Relaxed structures from a DFT study of anatase TiO2 with 1 Sc for Ti and 1 interstitial Li in 8 formula units; lowest arrangement found, stress-free

They can include metastable forms, forms that only their symmetry keeps from distorting, and reference structures, such as a clean host or a free molecule. Many lattices were held, and may come from another functional. Learned potentials proposed many of the starting structures, and made any amorphous part.

A crystal, started in the anatase structure (LiScTi7O16), loosely relaxed in PBEsol with the lattice free:
{"group": "Cm", "cell": {"a": 7.622, "b": 7.692, "c": 9.536, "beta": 90.06}, "sites": [["Li", "2a", 0.0004, 0, 0.0422], ["O", "2a", 0.0016, 0, 0.2755], ["O", "2a", 0.0085, 0, 0.6923], ["O", "2a", 0.2362, 0, 0.9656], ["O", "2a", 0.2506, 0, 0.5292], ["O", "2a", 0.2508, 0.5, 0.5227], ["O", "2a", 0.2649, 0.5, 0.9671], ["O", "2a", 0.4919, 0, 0.6956], ["O", "2a", 0.4995, 0, 0.2842], ["O", "4b", 0.0013, 0.2496, 0.4513], ["O", "4b", 0.0017, 0.25, 0.0377], ["O", "4b", 0.2518, 0.2398, 0.7956], ["O", "4b", 0.2518, 0.2498, 0.2058], ["Sc", "2a", 0.2507, 0.5, 0.7435], ["Ti", "2a", 0.2492, 0, 0.7408], ["Ti", "2a", 0.4919, 0.5, 0.4906], ["Ti", "2a", 0.4939, 0, 0.4951], ["Ti", "4b", 0.0059, 0.255, 0.2515], ["Ti", "4b", 0.2523, 0.2489, 0.9955]]}

A crystal, started in the anatase structure (1 Li, 16 O, 1 Sc and 7 Ti atoms), loosely relaxed in PBEsol with the lattice free:
25
Lattice="3.8339 3.8226 -0.0027 3.834 -3.8228 -0.0012 0.0048 0.0018 -9.5447" pbc="T T T"
O 3.848 -1.913 -9.22
Li 1.926 1.91 -9.187
O 3.845 1.909 -9.22
O 0.015 -0.002 -7.614
O 3.848 -0.002 -7.615
Ti 3.768 -1.913 -7.162
Ti 3.811 1.909 -7.147
O 1.937 1.91 -6.98
O 1.93 -1.914 -6.877
O 3.933 -1.912 -5.277
O 3.76 1.911 -5.26
Sc 1.93 -1.912 -4.785
Ti 1.926 1.91 -4.755
O 5.763 -0.061 -4.309
O 1.929 0.059 -4.311
O 1.921 1.909 -2.752
O 1.931 -1.913 -2.662
Ti 1.929 0.001 -2.412
Ti 5.763 0.028 -2.412
O 0.012 -0.005 -1.975
O 3.844 0.003 -1.977
O 5.762 -0.111 -0.358
O 1.928 0.105 -0.356
Ti 0.018 -0.01 -0.026
Ti 3.851 -0.003 -0.028

A crystal, started in the anatase structure (1 Li, 16 O, 1 Sc and 7 Ti atoms), relaxed in PBEsol with the lattice free:
25
Lattice="3.817 3.8488 -0.0022 3.8171 -3.8489 -0.0042 0.0078 -0.0026 -9.5062" pbc="T T T"
Ti 3.803 -0.009 -9.492
Sc 7.619 -0.012 -9.462
O 3.804 -1.87 -9.022
O 3.804 1.851 -9.017
O 3.806 -0.011 -7.44
O 7.624 0.002 -7.306
Ti 3.808 -1.937 -7.14
Ti 3.808 1.84 -7.132
O 5.718 -1.93 -6.685
O 5.713 1.919 -6.684
O 3.808 -1.936 -5.076
Li 7.624 -0.01 -5.125
O 3.808 1.921 -5.073
Ti 1.911 -1.922 -4.709
Ti 5.725 -1.925 -4.712
O 1.81 -0.005 -4.404
O 5.803 -0.005 -4.405
O 5.702 -1.928 -2.779
O 5.704 1.918 -2.778
Ti 1.826 -0.005 -2.341
Ti 5.646 -0.004 -2.347
O 7.618 -0.006 -2.075
O 3.797 -0.004 -2.043
O 1.953 -0.006 -0.444
O 5.638 -0.006 -0.448

A crystal, started in the anatase structure (1 Li, 16 O, 1 Sc and 7 Ti atoms), relaxed in r2SCAN+rVV10 with the lattice free:
25
Lattice="3.8202 3.8515 -0.0023 3.8203 -3.8515 -0.0032 0.0068 -0.0012 -9.4914" pbc="T T T"
Ti 3.804 -0.009 -9.48
Sc 7.624 -0.01 -9.445
O 3.806 -1.869 -9.009
O 3.806 1.852 -9.007
O 3.808 -0.009 -7.423
O 7.628 -0.005 -7.284
Ti 3.809 -1.91 -7.126
Ti 3.809 1.868 -7.123
O 5.719 -1.933 -6.677
O 5.717 1.919 -6.677
O 3.809 -1.939 -5.063
Li 7.628 -0.008 -5.12
O 3.809 1.924 -5.062
Ti 5.727 -1.932 -4.705
Ti 5.728 1.922 -4.705
O 1.806 -0.007 -4.401
O 5.808 -0.007 -4.403
O 5.708 -1.932 -2.771
O 5.709 1.918 -2.771
Ti 1.84 -0.007 -2.337
Ti 5.666 -0.007 -2.342
O 7.623 -0.008 -2.077
O 3.8 -0.007 -2.044
O 1.954 -0.007 -0.44
O 5.642 -0.007 -0.443

A crystal, started in the anatase structure (LiScTi7O16), relaxed in LDA with the lattice free:
{"group": "Cmm2", "cell": {"a": 7.571, "b": 7.635, "c": 9.413}, "sites": [["Li", "2b", 0, 0.5, 0.4604], ["O", "2a", 0, 0, 0.218], ["O", "2a", 0, 0, 0.7854], ["O", "2b", 0, 0.5, 0.2329], ["O", "2b", 0, 0.5, 0.7821], ["O", "4c", 0.25, 0.25, 0.2968], ["O", "4c", 0.25, 0.25, 0.7089], ["O", "4d", 0.2378, 0.5, 0.5367], ["O", "4d", 0.2417, 0, 0.9542], ["O", "4e", 0, 0.2419, 0.0508], ["O", "4e", 0, 0.2506, 0.4667], ["Sc", "2b", 0, 0.5, 0.0054], ["Ti", "2a", 0, 0, 0.0016], ["Ti", "4c", 0.25, 0.25, 0.5048], ["Ti", "4d", 0.2495, 0.5, 0.7539], ["Ti", "4e", 0, 0.2454, 0.2496]]}
